Relaxed structures from a DFT study of the Σ17 (530)[001] symmetric tilt grain boundary in fcc Rh

They can include metastable forms and reference structures, such as a clean host or a free molecule. Learned potentials proposed many of the starting structures, and made any amorphous part.

One form of the boundary (Rh74), relaxed in r2SCAN:
74
Lattice="3.8006 0 0 0 11.0806 0 0 0 24.801" pbc="T T T"
Rh 1.9 7.331 0.029
Rh 0 3.092 0.326
Rh 1.9 9.941 0.66
Rh 0 5.706 0.98
Rh 1.9 1.451 1.338
Rh 0 8.31 1.642
Rh 1.9 4.089 1.946
Rh 0 10.915 2.304
Rh 1.9 6.68 2.625
Rh 0 2.448 2.959
Rh 1.9 9.29 3.255
Rh 0 5.08 3.562
Rh 1.9 0.806 3.941
Rh 0 7.646 4.272
Rh 1.9 3.43 4.529
Rh 0 10.282 4.875
Rh 1.9 6.035 5.291
Rh 0 1.787 5.59
Rh 1.9 8.594 5.856
Rh 0 4.409 6.041
Rh 1.9 0.194 6.626
Rh 1.9 2.758 7.159
Rh 0 6.8 7.26
Rh 0 9.548 7.273
Rh 0 1.26 8.425
Rh 0 4.008 8.412
Rh 1.9 8.298 8.527
Rh 1.9 5.734 9.059
Rh 0 9.95 9.644
Rh 1.9 3.053 9.829
Rh 0 7.327 10.095
Rh 1.9 0.495 10.394
Rh 0 4.742 10.81
Rh 1.9 8.97 11.156
Rh 0 2.105 11.413
Rh 1.9 6.347 11.744
Rh 0 10.621 12.123
Rh 1.9 3.749 12.43
Rh 0 7.988 12.726
Rh 1.9 1.139 13.06
Rh 0 5.374 13.381
Rh 1.9 9.629 13.739
Rh 0 2.77 14.043
Rh 1.9 6.992 14.347
Rh 0 0.166 14.705
Rh 1.9 4.401 15.025
Rh 0 8.633 15.359
Rh 1.9 1.791 15.656
Rh 0 6 15.962
Rh 1.9 10.274 16.342
Rh 0 3.435 16.673
Rh 1.9 7.651 16.93
Rh 0 0.798 17.276
Rh 1.9 5.045 17.691
Rh 0 9.294 17.99
Rh 1.9 2.487 18.256
Rh 0 6.671 18.441
Rh 1.9 10.887 19.026
Rh 1.9 8.323 19.559
Rh 0 1.532 19.674
Rh 0 4.281 19.661
Rh 0 7.072 20.812
Rh 0 9.821 20.825
Rh 1.9 2.782 20.927
Rh 1.9 5.346 21.46
Rh 0 1.131 22.045
Rh 1.9 8.027 22.23
Rh 0 3.753 22.496
Rh 1.9 10.586 22.795
Rh 0 6.339 23.21
Rh 1.9 2.11 23.556
Rh 0 8.975 23.813
Rh 1.9 4.734 24.144
Rh 0 0.46 24.524

One form of the boundary (Rh74), relaxed in r2SCAN:
74
Lattice="3.8006 0 0 0 11.0806 0 0 0 24.8009" pbc="T T T"
Rh 1.9 8.31 0.017
Rh 0 4.089 0.321
Rh 1.9 10.915 0.679
Rh 0 6.68 0.999
Rh 1.9 2.448 1.333
Rh 0 9.29 1.63
Rh 1.9 5.08 1.937
Rh 0 0.806 2.316
Rh 1.9 7.646 2.647
Rh 0 3.43 2.904
Rh 1.9 10.282 3.25
Rh 0 6.035 3.665
Rh 1.9 1.787 3.964
Rh 0 8.594 4.23
Rh 1.9 4.409 4.416
Rh 0 0.194 5
Rh 0 2.758 5.533
Rh 1.9 6.8 5.635
Rh 1.9 9.548 5.648
Rh 1.9 1.26 6.799
Rh 1.9 4.008 6.786
Rh 0 8.298 6.901
Rh 0 5.734 7.434
Rh 1.9 9.95 8.019
Rh 0 3.053 8.204
Rh 1.9 7.327 8.47
Rh 0 0.495 8.769
Rh 1.9 4.742 9.184
Rh 0 8.97 9.53
Rh 1.9 2.105 9.787
Rh 0 6.347 10.118
Rh 1.9 10.621 10.498
Rh 0 3.749 10.805
Rh 1.9 7.988 11.101
Rh 0 1.139 11.435
Rh 1.9 5.374 11.755
Rh 0 9.629 12.113
Rh 1.9 2.77 12.417
Rh 0 6.992 12.721
Rh 1.9 0.166 13.079
Rh 0 4.401 13.4
Rh 1.9 8.633 13.734
Rh 0 1.791 14.03
Rh 1.9 6 14.337
Rh 0 10.274 14.716
Rh 1.9 3.435 15.047
Rh 0 7.651 15.304
Rh 1.9 0.798 15.65
Rh 0 5.045 16.066
Rh 1.9 9.294 16.365
Rh 0 2.487 16.631
Rh 1.9 6.671 16.816
Rh 0 10.887 17.401
Rh 0 8.323 17.934
Rh 1.9 1.532 18.048
Rh 1.9 4.281 18.035
Rh 1.9 7.073 19.187
Rh 1.9 9.821 19.2
Rh 0 2.782 19.301
Rh 0 5.346 19.834
Rh 1.9 1.131 20.419
Rh 0 8.027 20.604
Rh 1.9 3.753 20.87
Rh 0 10.586 21.169
Rh 1.9 6.339 21.585
Rh 0 2.11 21.931
Rh 1.9 8.975 22.188
Rh 0 4.734 22.519
Rh 1.9 0.46 22.898
Rh 0 7.331 23.205
Rh 1.9 3.092 23.501
Rh 0 9.941 23.835
Rh 1.9 5.706 24.156
Rh 0 1.451 24.514

One form of the boundary (Rh146), relaxed in r2SCAN:
146
Lattice="7.6012 0 0 3.8006 11.0806 0 0 0 24.5226" pbc="T T T"
Rh 3.802 9.701 0.057
Rh 7.6 9.701 0.057
Rh 1.9 5.447 0.401
Rh 5.701 5.442 0.403
Rh 3.799 1.195 0.738
Rh 7.603 1.195 0.738
Rh 5.701 8.064 1.073
Rh 9.502 8.069 1.074
Rh 3.803 3.814 1.336
Rh 7.599 3.814 1.336
Rh 5.701 10.67 1.742
Rh 9.502 10.681 1.653
Rh 3.786 6.43 2.05
Rh 7.616 6.43 2.05
Rh 1.9 2.161 2.365
Rh 5.701 2.169 2.366
Rh 3.816 9.052 2.672
Rh 7.586 9.052 2.672
Rh 1.9 4.809 2.938
Rh 5.701 4.816 2.94
Rh 3.803 0.547 3.399
Rh 7.599 0.547 3.399
Rh 5.701 7.405 3.671
Rh 9.502 7.399 3.713
Rh 3.788 3.129 3.914
Rh 7.614 3.129 3.914
Rh 9.502 10.038 4.155
Rh 5.701 9.999 4.372
Rh 3.827 5.794 4.701
Rh 7.575 5.794 4.701
Rh 1.9 1.413 5.176
Rh 5.701 1.368 5.232
Rh 1.9 4.122 5.334
Rh 5.701 4.055 5.317
Rh 3.858 8.346 5.258
Rh 7.544 8.346 5.258
Rh 3.789 2.748 6.537
Rh 7.612 2.748 6.537
Rh 9.502 6.746 6.473
Rh 5.701 6.819 6.531
Rh 9.502 9.426 6.483
Rh 0.054 0.093 6.891
Rh 3.747 0.093 6.891
Rh 1.9 4.32 7.696
Rh 5.701 4.347 7.668
Rh 3.886 8.549 7.786
Rh 7.515 8.549 7.786
Rh 5.701 1.68 8.021
Rh 1.9 1.687 8.058
Rh 3.802 5.975 8.373
Rh 7.599 5.975 8.373
Rh 5.701 10.187 8.672
Rh 9.502 10.225 8.807
Rh 3.815 3.338 9.148
Rh 7.587 3.338 9.148
Rh 5.701 7.591 9.392
Rh 9.502 7.596 9.352
Rh 3.794 0.727 9.686
Rh 7.608 0.727 9.686
Rh 1.9 5.007 10.118
Rh 5.701 5.012 10.12
Rh 3.804 9.24 10.39
Rh 7.598 9.24 10.39
Rh 1.9 2.367 10.698
Rh 5.701 2.368 10.713
Rh 3.785 6.626 11.01
Rh 7.617 6.626 11.01
Rh 5.701 10.849 11.318
Rh 9.502 10.855 11.375
Rh 3.803 4.011 11.72
Rh 7.599 4.011 11.72
Rh 5.701 8.251 11.995
Rh 9.502 8.256 12.002
Rh 3.802 1.38 12.318
Rh 7.6 1.38 12.318
Rh 5.701 5.639 12.664
Rh 9.502 5.634 12.662
Rh 3.799 9.886 13
Rh 7.603 9.886 13
Rh 1.9 3.012 13.335
Rh 5.701 3.017 13.334
Rh 3.803 7.267 13.598
Rh 7.599 7.267 13.598
Rh 1.9 0.4 13.914
Rh 5.701 0.411 14.004
Rh 3.786 4.651 14.311
Rh 7.616 4.651 14.311
Rh 5.701 8.912 14.628
Rh 9.502 8.92 14.626
Rh 3.816 2.028 14.934
Rh 7.586 2.028 14.934
Rh 5.701 6.264 15.201
Rh 9.502 6.271 15.199
Rh 3.803 10.534 15.66
Rh 7.599 10.534 15.66
Rh 5.701 3.676 15.932
Rh 1.9 3.681 15.974
Rh 3.788 7.952 16.175
Rh 7.614 7.952 16.175
Rh 1.9 1.042 16.416
Rh 5.701 1.082 16.633
Rh 3.827 5.287 16.963
Rh 7.575 5.287 16.963
Rh 9.502 9.668 17.437
Rh 3.858 2.734 17.519
Rh 7.544 2.734 17.519
Rh 5.701 9.712 17.494
Rh 5.701 7.025 17.578
Rh 9.502 6.959 17.595
Rh 1.9 1.655 18.744
Rh 1.9 4.334 18.734
Rh 5.701 4.261 18.792
Rh 3.789 8.333 18.798
Rh 7.612 8.333 18.798
Rh 7.655 10.988 19.153
Rh 11.348 10.988 19.153
Rh 5.701 6.734 19.929
Rh 3.886 2.532 20.048
Rh 7.515 2.532 20.048
Rh 9.502 6.76 19.958
Rh 5.701 9.401 20.283
Rh 9.502 9.394 20.32
Rh 3.802 5.106 20.634
Rh 7.599 5.106 20.634
Rh 5.701 0.894 20.933
Rh 1.9 0.855 21.069
Rh 3.815 7.742 21.41
Rh 7.587 7.742 21.41
Rh 1.9 3.485 21.613
Rh 5.701 3.489 21.654
Rh 3.794 10.354 21.948
Rh 7.608 10.354 21.948
Rh 5.701 6.069 22.381
Rh 9.502 6.073 22.379
Rh 3.804 1.841 22.651
Rh 7.598 1.841 22.651
Rh 5.701 8.713 22.974
Rh 9.502 8.713 22.959
Rh 3.785 4.455 23.271
Rh 7.617 4.455 23.271
Rh 1.9 0.225 23.637
Rh 5.701 0.232 23.579
Rh 3.803 7.07 23.981
Rh 7.599 7.07 23.981
Rh 1.9 2.825 24.263
Rh 5.701 2.83 24.256

One form of the boundary (Rh74), relaxed in r2SCAN:
74
Lattice="3.8006 0 0 0 11.0806 0 0 0 24.8267" pbc="T T T"
Rh 0.95 0.826 0.013
Rh 2.85 7.657 0.44
Rh 0.95 3.424 0.624
Rh 2.85 10.255 1.051
Rh 0.95 6.038 1.357
Rh 2.85 1.804 1.589
Rh 0.95 8.634 2.08
Rh 2.85 4.423 2.311
Rh 0.95 0.15 2.638
Rh 2.85 7.029 3.028
Rh 0.95 2.801 3.163
Rh 2.85 9.587 3.715
Rh 0.95 5.389 3.977
Rh 2.85 1.128 4.148
Rh 0.95 7.981 4.772
Rh 2.85 3.768 4.936
Rh 0.95 10.511 5.355
Rh 2.85 6.308 5.538
Rh 0.95 2.099 5.563
Rh 2.85 0.645 6.739
Rh 0.95 4.639 6.739
Rh 2.85 8.92 6.739
Rh 0.95 2.099 7.914
Rh 2.85 6.308 7.939
Rh 0.95 10.511 8.122
Rh 2.85 3.768 8.541
Rh 0.95 7.981 8.705
Rh 2.85 1.128 9.33
Rh 0.95 5.389 9.5
Rh 2.85 9.587 9.762
Rh 0.95 2.801 10.314
Rh 2.85 7.029 10.45
Rh 0.95 0.15 10.839
Rh 2.85 4.423 11.166
Rh 0.95 8.634 11.397
Rh 2.85 1.804 11.889
Rh 0.95 6.038 12.12
Rh 2.85 10.255 12.427
Rh 0.95 3.424 12.854
Rh 2.85 7.657 13.037
Rh 0.95 0.826 13.464
Rh 2.85 5.043 13.77
Rh 0.95 9.277 14.002
Rh 2.85 2.447 14.493
Rh 0.95 6.658 14.725
Rh 2.85 10.93 15.051
Rh 0.95 4.052 15.441
Rh 2.85 8.28 15.577
Rh 0.95 1.494 16.129
Rh 2.85 5.691 16.39
Rh 0.95 9.953 16.561
Rh 2.85 3.1 17.186
Rh 0.95 7.312 17.35
Rh 2.85 0.569 17.768
Rh 0.95 4.772 17.952
Rh 2.85 8.982 17.977
Rh 0.95 2.161 19.152
Rh 2.85 6.441 19.152
Rh 0.95 10.435 19.152
Rh 2.85 8.982 20.327
Rh 0.95 4.772 20.352
Rh 2.85 0.569 20.536
Rh 0.95 7.312 20.954
Rh 2.85 3.1 21.118
Rh 0.95 9.953 21.743
Rh 2.85 5.691 21.914
Rh 0.95 1.494 22.175
Rh 2.85 8.28 22.727
Rh 0.95 4.052 22.863
Rh 2.85 10.93 23.253
Rh 0.95 6.658 23.579
Rh 2.85 2.447 23.811
Rh 0.95 9.277 24.302
Rh 2.85 5.043 24.534

One form of the boundary (Rh146), relaxed in r2SCAN:
146
Lattice="7.6012 0 0 0 11.0806 0 0 0 24.5147" pbc="T T T"
Rh 2.848 7.767 0.274
Rh 6.653 7.761 0.316
Rh 0.948 3.532 0.526
Rh 4.751 3.52 0.581
Rh 2.845 10.364 0.95
Rh 6.655 10.364 0.954
Rh 0.951 6.14 1.226
Rh 4.748 6.144 1.231
Rh 2.854 1.907 1.504
Rh 6.646 1.913 1.517
Rh 0.948 8.74 1.957
Rh 4.752 8.737 1.955
Rh 2.856 4.514 2.216
Rh 6.644 4.519 2.222
Rh 0.948 0.271 2.548
Rh 4.752 0.263 2.536
Rh 2.844 7.137 2.857
Rh 6.657 7.131 2.884
Rh 0.949 2.894 3.062
Rh 4.75 2.881 3.188
Rh 2.849 9.698 3.584
Rh 6.653 9.699 3.589
Rh 0.952 5.488 3.841
Rh 4.747 5.494 3.836
Rh 2.885 1.251 4.094
Rh 6.614 1.253 4.098
Rh 0.951 8.081 4.618
Rh 4.749 8.082 4.62
Rh 2.858 3.863 4.846
Rh 6.642 3.867 4.844
Rh 0.953 10.62 5.193
Rh 4.75 10.633 5.191
Rh 2.85 6.444 5.368
Rh 6.65 6.45 5.375
Rh 0.947 2.259 5.474
Rh 4.753 2.238 5.83
Rh 0.951 4.729 6.546
Rh 4.75 4.789 6.528
Rh 2.862 0.614 6.602
Rh 6.643 0.612 6.601
Rh 2.863 8.916 6.57
Rh 6.639 8.917 6.579
Rh 0.953 1.915 7.776
Rh 2.845 6.215 7.756
Rh 6.659 6.2 7.756
Rh 0.952 10.404 7.908
Rh 4.75 10.466 7.913
Rh 2.924 3.604 8.174
Rh 6.578 3.599 8.173
Rh 0.951 7.891 8.478
Rh 4.751 7.907 8.482
Rh 2.93 1.044 9.075
Rh 6.575 1.044 9.074
Rh 0.953 5.231 9.234
Rh 4.749 5.28 9.247
Rh 2.856 9.491 9.522
Rh 6.647 9.49 9.517
Rh 4.751 2.656 9.924
Rh 0.949 2.708 10.073
Rh 2.836 6.915 10.227
Rh 6.669 6.915 10.213
Rh 4.753 0.046 10.613
Rh 0.949 0.061 10.588
Rh 2.867 4.3 10.872
Rh 6.636 4.303 10.87
Rh 0.954 8.526 11.163
Rh 4.748 8.525 11.159
Rh 2.857 1.703 11.625
Rh 6.645 1.705 11.621
Rh 0.955 5.928 11.872
Rh 4.747 5.93 11.864
Rh 2.834 10.155 12.168
Rh 6.67 10.151 12.167
Rh 4.753 3.313 12.531
Rh 0.948 3.319 12.573
Rh 6.653 7.549 12.784
Rh 2.85 7.56 12.838
Rh 0.946 0.717 13.211
Rh 4.756 0.717 13.208
Rh 2.853 4.936 13.489
Rh 6.65 4.94 13.483
Rh 0.956 9.168 13.774
Rh 4.748 9.174 13.762
Rh 2.849 2.344 14.213
Rh 6.653 2.341 14.214
Rh 0.957 6.562 14.479
Rh 4.745 6.567 14.473
Rh 2.85 10.818 14.793
Rh 6.654 10.81 14.805
Rh 0.945 3.95 15.141
Rh 4.757 3.944 15.114
Rh 6.652 8.187 15.319
Rh 2.852 8.199 15.445
Rh 0.948 1.382 15.847
Rh 4.753 1.382 15.842
Rh 2.854 5.586 16.093
Rh 6.649 5.593 16.098
Rh 0.987 9.828 16.356
Rh 4.716 9.83 16.352
Rh 2.852 2.998 16.877
Rh 6.65 2.999 16.875
Rh 0.959 7.213 17.101
Rh 4.743 7.218 17.104
Rh 2.851 0.448 17.449
Rh 6.648 0.46 17.45
Rh 0.951 4.631 17.633
Rh 4.751 4.637 17.625
Rh 6.654 8.822 17.731
Rh 2.848 8.842 18.087
Rh 0.962 2.164 18.836
Rh 4.738 2.164 18.827
Rh 2.852 6.292 18.786
Rh 6.65 6.352 18.803
Rh 0.958 10.469 18.859
Rh 4.74 10.466 18.859
Rh 0.943 4.881 20.013
Rh 4.757 4.865 20.013
Rh 6.648 9.166 20.033
Rh 2.851 0.615 20.17
Rh 6.649 0.676 20.165
Rh 1.024 7.482 20.431
Rh 4.678 7.477 20.431
Rh 2.85 3.173 20.739
Rh 6.65 3.189 20.735
Rh 1.027 10.036 21.331
Rh 4.672 10.036 21.333
Rh 2.852 5.8 21.504
Rh 6.648 5.85 21.491
Rh 0.954 1.591 21.774
Rh 4.745 1.59 21.779
Rh 2.85 8.425 22.182
Rh 6.652 8.373 22.331
Rh 0.933 4.166 22.471
Rh 4.766 4.165 22.484
Rh 6.652 11.02 22.846
Rh 2.848 11.035 22.87
Rh 0.965 6.777 23.127
Rh 4.734 6.78 23.129
Rh 2.853 2.556 23.417
Rh 6.647 2.554 23.42
Rh 0.956 9.375 23.878
Rh 4.744 9.377 23.882
Rh 2.854 5.15 24.122
Rh 6.647 5.152 24.129
Rh 0.932 0.929 24.424
Rh 4.767 0.926 24.425

The cleaved cell (Rh74, net moment 4.2 μB), relaxed in r2SCAN with forces of up to 0.11 eV/Å left:
74
Lattice="3.8006 0 0 0 11.0806 0 0 0 37.801" pbc="T T F"
Rh 0.002 4.064 6.991
Rh 1.902 8.299 7.308
Rh 0.002 1.482 7.617
Rh 1.902 5.703 7.867
Rh 0.002 9.937 8.181
Rh 1.902 3.081 8.457
Rh 0.002 7.303 8.756
Rh 1.902 0.466 9.084
Rh 0.002 4.718 9.455
Rh 1.902 8.979 9.783
Rh 0.002 2.137 10.121
Rh 1.902 6.382 10.435
Rh 0.002 10.61 10.749
Rh 1.902 3.761 11.108
Rh 0.002 7.996 11.398
Rh 1.902 1.135 11.718
Rh 0.002 5.369 12.024
Rh 1.902 9.615 12.383
Rh 0.002 2.762 12.714
Rh 1.902 6.988 13.01
Rh 0.002 0.152 13.331
Rh 1.902 4.39 13.687
Rh 0.002 8.625 14.012
Rh 1.902 1.782 14.313
Rh 0.002 5.996 14.621
Rh 1.902 10.268 15.002
Rh 0.002 3.437 15.361
Rh 1.902 7.649 15.592
Rh 0.002 0.797 15.921
Rh 1.902 5.047 16.349
Rh 0.002 9.296 16.637
Rh 1.902 2.478 16.921
Rh 0.002 6.67 17.1
Rh 1.902 10.881 17.677
Rh 1.902 8.327 18.215
Rh 0.002 1.511 18.338
Rh 0.002 4.259 18.283
Rh 0.002 7.068 19.468
Rh 0.002 9.822 19.496
Rh 1.902 2.784 19.587
Rh 1.902 5.341 20.11
Rh 0.002 1.133 20.708
Rh 1.902 8.018 20.885
Rh 0.002 3.756 21.16
Rh 1.902 10.584 21.452
Rh 0.002 6.337 21.876
Rh 1.902 2.109 22.211
Rh 0.002 8.976 22.443
Rh 1.902 4.727 22.795
Rh 0.002 0.454 23.182
Rh 1.902 7.32 23.488
Rh 0.002 3.083 23.789
Rh 1.902 9.928 24.115
Rh 0.002 5.689 24.468
Rh 1.902 1.445 24.792
Rh 0.002 8.298 25.088
Rh 1.902 4.072 25.416
Rh 0.002 10.905 25.778
Rh 1.902 6.671 26.083
Rh 0.002 2.452 26.402
Rh 1.902 9.297 26.694
Rh 0.002 5.066 27.051
Rh 1.902 0.837 27.366
Rh 0.002 7.673 27.679
Rh 1.902 3.434 28.016
Rh 0.002 10.253 28.346
Rh 1.902 6.001 28.716
Rh 0.002 1.758 29.044
Rh 1.902 8.616 29.344
Rh 0.002 4.392 29.62
Rh 1.902 0.158 29.934
Rh 0.002 7.017 30.183
Rh 1.902 2.754 30.492
Rh 0.002 9.598 30.81
